Relaxed structures from a DFT study of the fcc Cu(111) / one sheet of h-BN / fcc Cu(111) junction

They can include metastable forms and reference structures, such as a clean host or a free molecule. Learned potentials proposed many of the starting structures, and made any amorphous part.

The stack (B4Cu40N4), relaxed in r2SCAN+rVV10 under constraints:
48
Lattice="5.0182 0 0 -2.5091 4.3459 0 0 0 36" pbc="T T F"
Cu 0 1.449 6.5
Cu 2.509 1.449 6.5
Cu -1.255 3.622 6.5
Cu 1.255 3.622 6.5
Cu 1.255 0.724 8.561
Cu 3.764 0.724 8.561
Cu 0 2.897 8.561
Cu 2.509 2.897 8.561
Cu -1.254 2.171 10.616
Cu 1.255 2.171 10.616
Cu -2.509 4.344 10.616
Cu 0 4.344 10.616
Cu 0.001 1.441 12.672
Cu 2.51 1.441 12.672
Cu -1.254 3.614 12.672
Cu 1.255 3.614 12.672
Cu 1.256 0.723 14.712
Cu 3.765 0.723 14.712
Cu 0.001 2.896 14.712
Cu 2.51 2.896 14.712
N 1.257 0.722 17.723
N 3.767 0.722 17.723
B -1.252 2.171 17.723
B 1.257 2.17 17.723
N 0.003 2.895 17.723
N 2.512 2.895 17.723
B -2.506 4.344 17.723
B 0.003 4.344 17.723
Cu 1.257 0.723 20.725
Cu 3.767 0.723 20.725
Cu 0.003 2.896 20.725
Cu 2.512 2.896 20.725
Cu 0.003 1.441 22.765
Cu 2.512 1.441 22.765
Cu -1.252 3.614 22.765
Cu 1.257 3.614 22.765
Cu -1.252 2.171 24.82
Cu 1.257 2.171 24.82
Cu -2.507 4.344 24.82
Cu 0.003 4.344 24.82
Cu 1.257 0.724 26.876
Cu 3.766 0.724 26.876
Cu 0.002 2.897 26.876
Cu 2.511 2.897 26.876
Cu 0.002 1.448 28.937
Cu 2.511 1.448 28.937
Cu -1.252 3.621 28.937
Cu 1.257 3.621 28.937

The stack (B4Cu40N4), relaxed in r2SCAN+rVV10 under constraints:
48
Lattice="5.0182 0 0 -2.5091 4.3459 0 0 0 36" pbc="T T F"
Cu 0 1.449 6.5
Cu 2.509 1.449 6.5
Cu -1.255 3.622 6.5
Cu 1.255 3.622 6.5
Cu 1.255 0.724 8.561
Cu 3.764 0.724 8.561
Cu 0 2.897 8.561
Cu 2.509 2.897 8.561
Cu 1.255 2.171 10.616
Cu 3.764 2.171 10.616
Cu 0 4.344 10.616
Cu 2.509 4.344 10.616
Cu 0.001 1.44 12.672
Cu 2.51 1.44 12.672
Cu -1.254 3.613 12.672
Cu 1.255 3.613 12.672
Cu 1.255 0.722 14.712
Cu 3.764 0.722 14.712
Cu 0.001 2.895 14.712
Cu 2.51 2.895 14.712
N 1.256 0.72 17.716
N 3.765 0.72 17.716
B 1.256 2.168 17.716
B 3.766 2.168 17.716
N 0.002 2.893 17.716
N 2.511 2.893 17.716
B 0.002 4.341 17.716
B 2.511 4.341 17.716
Cu 1.257 0.72 20.728
Cu 3.766 0.72 20.728
Cu 0.002 2.893 20.728
Cu 2.512 2.893 20.728
Cu 0.002 1.439 22.773
Cu 2.512 1.439 22.773
Cu -1.252 3.612 22.773
Cu 1.257 3.612 22.773
Cu 1.257 0.698 24.834
Cu 3.766 0.698 24.834
Cu 0.002 2.871 24.834
Cu 2.511 2.871 24.834
Cu 1.257 2.142 26.888
Cu 3.766 2.142 26.888
Cu 0.002 4.315 26.888
Cu 2.511 4.315 26.888
Cu 0.002 1.418 28.949
Cu 2.511 1.418 28.949
Cu -1.252 3.591 28.949
Cu 1.257 3.591 28.949

The stack (B4Cu40N4), relaxed in r2SCAN+rVV10 under constraints:
48
Lattice="5.0182 0 0 -2.5091 4.3459 0 0 0 36" pbc="T T F"
Cu 0 1.449 6.5
Cu 2.509 1.449 6.5
Cu -1.255 3.622 6.5
Cu 1.255 3.622 6.5
Cu 1.255 0.724 8.561
Cu 3.764 0.724 8.561
Cu 0 2.897 8.561
Cu 2.509 2.897 8.561
Cu 1.255 2.171 10.616
Cu 3.764 2.171 10.616
Cu 0 4.344 10.616
Cu 2.509 4.344 10.616
Cu 0 1.441 12.672
Cu 2.509 1.441 12.672
Cu -1.254 3.614 12.672
Cu 1.255 3.614 12.672
Cu 1.255 0.722 14.712
Cu 3.764 0.722 14.712
Cu 0 2.895 14.712
Cu 2.51 2.895 14.712
N 1.256 0.722 17.717
N 3.765 0.722 17.717
B -1.253 2.17 17.717
B 1.256 2.17 17.717
N 0.001 2.895 17.717
N 2.51 2.895 17.717
B -2.508 4.343 17.717
B 0.001 4.343 17.717
Cu 1.256 0.72 20.735
Cu 3.765 0.72 20.735
Cu 0.001 2.893 20.735
Cu 2.511 2.893 20.735
Cu 0.001 0.001 22.775
Cu 2.511 0.001 22.775
Cu -1.253 2.174 22.775
Cu 1.256 2.174 22.775
Cu 0.001 1.443 24.831
Cu 2.51 1.443 24.831
Cu -1.253 3.616 24.831
Cu 1.256 3.616 24.831
Cu 1.256 0.717 26.887
Cu 3.765 0.717 26.887
Cu 0.001 2.89 26.887
Cu 2.51 2.89 26.887
Cu 1.256 2.166 28.947
Cu 3.765 2.166 28.947
Cu 0.001 4.339 28.947
Cu 2.51 4.339 28.947

The stack (B4Cu40N4), relaxed in r2SCAN+rVV10 under constraints:
48
Lattice="5.0182 0 0 -2.5091 4.3459 0 0 0 36" pbc="T T F"
Cu 0 1.449 6.5
Cu 2.509 1.449 6.5
Cu -1.255 3.622 6.5
Cu 1.255 3.622 6.5
Cu 1.255 0.724 8.561
Cu 3.764 0.724 8.561
Cu 0 2.897 8.561
Cu 2.509 2.897 8.561
Cu 1.255 2.169 10.615
Cu 3.764 2.169 10.615
Cu 0 4.341 10.615
Cu 2.509 4.341 10.615
Cu 0 1.427 12.676
Cu 2.509 1.427 12.676
Cu -1.254 3.6 12.676
Cu 1.255 3.6 12.676
Cu 1.255 2.146 14.722
Cu 3.764 2.146 14.722
Cu 0.001 4.319 14.722
Cu 2.51 4.319 14.722
B 0.002 1.423 17.748
B 2.511 1.423 17.748
N 1.256 2.148 17.748
N 3.765 2.148 17.748
B -1.253 3.596 17.748
B 1.256 3.596 17.748
N 0.002 4.321 17.748
N 2.511 4.321 17.748
Cu 1.257 2.148 20.753
Cu 3.766 2.148 20.753
Cu 0.002 4.321 20.753
Cu 2.512 4.321 20.753
Cu 1.257 0.693 22.793
Cu 3.766 0.693 22.793
Cu 0.003 2.866 22.793
Cu 2.512 2.866 22.793
Cu 0.003 1.423 24.848
Cu 2.512 1.423 24.848
Cu -1.252 3.596 24.848
Cu 1.257 3.596 24.848
Cu 1.257 2.149 26.904
Cu 3.766 2.149 26.904
Cu 0.003 4.322 26.904
Cu 2.512 4.322 26.904
Cu 1.257 0.701 28.965
Cu 3.766 0.701 28.965
Cu 0.003 2.874 28.965
Cu 2.512 2.874 28.965

The stack (B4Cu40N4), relaxed in r2SCAN+rVV10 under constraints:
48
Lattice="5.0182 0 0 -2.5091 4.3459 0 0 0 36" pbc="T T F"
Cu 0 1.449 6.5
Cu 2.509 1.449 6.5
Cu -1.255 3.622 6.5
Cu 1.255 3.622 6.5
Cu 1.255 0.724 8.561
Cu 3.764 0.724 8.561
Cu 0 2.897 8.561
Cu 2.509 2.897 8.561
Cu -1.254 2.171 10.616
Cu 1.255 2.171 10.616
Cu -2.509 4.344 10.616
Cu 0.001 4.344 10.616
Cu 0.001 1.441 12.672
Cu 2.51 1.441 12.672
Cu -1.253 3.614 12.672
Cu 1.256 3.614 12.672
Cu 1.256 0.723 14.712
Cu 3.765 0.723 14.712
Cu 0.001 2.896 14.712
Cu 2.511 2.896 14.712
N 1.259 0.724 17.716
N 3.768 0.724 17.716
B -1.25 2.173 17.716
B 1.259 2.172 17.717
N 0.004 2.897 17.716
N 2.513 2.897 17.716
B -2.505 4.345 17.717
B 0.004 4.345 17.717
Cu 1.26 0.723 20.74
Cu 3.769 0.723 20.74
Cu 0.006 2.896 20.74
Cu 2.515 2.896 20.74
Cu 0.006 0.004 22.786
Cu 2.515 0.004 22.786
Cu -1.248 2.177 22.786
Cu 1.261 2.177 22.786
Cu 1.261 0.746 24.846
Cu 3.77 0.746 24.846
Cu 0.006 2.919 24.846
Cu 2.515 2.919 24.846
Cu 0.007 1.475 26.901
Cu 2.516 1.475 26.901
Cu -1.248 3.648 26.901
Cu 1.261 3.648 26.901
Cu 0.007 0.027 28.961
Cu 2.516 0.027 28.961
Cu -1.248 2.2 28.961
Cu 1.261 2.2 28.961

The stack (B4Cu40N4), relaxed in r2SCAN+rVV10 under constraints:
48
Lattice="5.0182 0 0 -2.5091 4.3459 0 0 0 36" pbc="T T F"
Cu 0 1.449 6.5
Cu 2.509 1.449 6.5
Cu -1.255 3.622 6.5
Cu 1.255 3.622 6.5
Cu 1.255 0.724 8.561
Cu 3.764 0.724 8.561
Cu 0 2.897 8.561
Cu 2.509 2.897 8.561
Cu 1.255 2.168 10.615
Cu 3.764 2.168 10.615
Cu 0 4.341 10.615
Cu 2.509 4.341 10.615
Cu 0.001 1.427 12.676
Cu 2.51 1.427 12.676
Cu -1.254 3.6 12.676
Cu 1.255 3.6 12.676
Cu 1.255 2.146 14.722
Cu 3.764 2.146 14.722
Cu 0.001 4.319 14.722
Cu 2.51 4.319 14.722
B 0.003 1.421 17.745
B 2.512 1.421 17.746
N 1.257 2.146 17.746
N 3.766 2.146 17.746
B -1.252 3.594 17.745
B 1.257 3.594 17.745
N 0.003 4.319 17.746
N 2.512 4.319 17.746
Cu 1.259 2.144 20.756
Cu 3.768 2.144 20.756
Cu 0.004 4.317 20.756
Cu 2.513 4.317 20.756
Cu 1.259 0.69 22.801
Cu 3.768 0.69 22.801
Cu 0.004 2.863 22.801
Cu 2.513 2.863 22.801
Cu 1.259 2.122 24.861
Cu 3.768 2.122 24.861
Cu 0.005 4.295 24.861
Cu 2.514 4.295 24.861
Cu 0.005 1.393 26.916
Cu 2.514 1.393 26.916
Cu -1.25 3.566 26.916
Cu 1.259 3.566 26.916
Cu 1.259 0.669 28.977
Cu 3.768 0.669 28.977
Cu 0.005 2.842 28.977
Cu 2.514 2.842 28.977

One of the parted halves (B4Cu20N4), relaxed in r2SCAN+rVV10 with the first 8 atoms held:
28
Lattice="5.0182 0 0 -2.5091 4.3459 0 0 0 36" pbc="T T F"
Cu 0 1.449 6.5
Cu 2.509 1.449 6.5
Cu -1.255 3.622 6.5
Cu 1.255 3.622 6.5
Cu 1.255 0.724 8.561
Cu 3.764 0.724 8.561
Cu 0 2.897 8.561
Cu 2.509 2.897 8.561
Cu 1.254 2.17 10.616
Cu 3.764 2.17 10.616
Cu 0 4.343 10.616
Cu 2.509 4.343 10.616
Cu 0 1.439 12.672
Cu 2.509 1.439 12.672
Cu -1.255 3.612 12.672
Cu 1.254 3.612 12.672
Cu 1.254 0.722 14.715
Cu 3.763 0.722 14.715
Cu -0.001 2.895 14.715
Cu 2.508 2.895 14.715
N 1.251 0.719 17.887
N 3.76 0.719 17.887
B 1.251 2.167 17.879
B 3.76 2.167 17.879
N -0.003 2.892 17.887
N 2.506 2.892 17.887
B -0.003 4.34 17.879
B 2.506 4.34 17.879

One of the parted halves (Cu20), relaxed in r2SCAN+rVV10 with the first 8 atoms held:
20
Lattice="5.0182 0 0 -2.5091 4.3459 0 0 0 36" pbc="T T F"
Cu 1.257 0.724 26.876
Cu 3.766 0.724 26.876
Cu 0.002 2.897 26.876
Cu 2.511 2.897 26.876
Cu 0.002 1.448 28.937
Cu 2.511 1.448 28.937
Cu -1.252 3.621 28.937
Cu 1.257 3.621 28.937
Cu 1.256 0.718 20.713
Cu 3.765 0.718 20.713
Cu 0.001 2.891 20.713
Cu 2.51 2.891 20.713
Cu 0 1.437 22.761
Cu 2.51 1.437 22.761
Cu -1.253 3.61 22.761
Cu 1.256 3.609 22.761
Cu 1.256 2.166 24.818
Cu 3.765 2.167 24.819
Cu 0.001 4.34 24.818
Cu 2.511 4.34 24.819
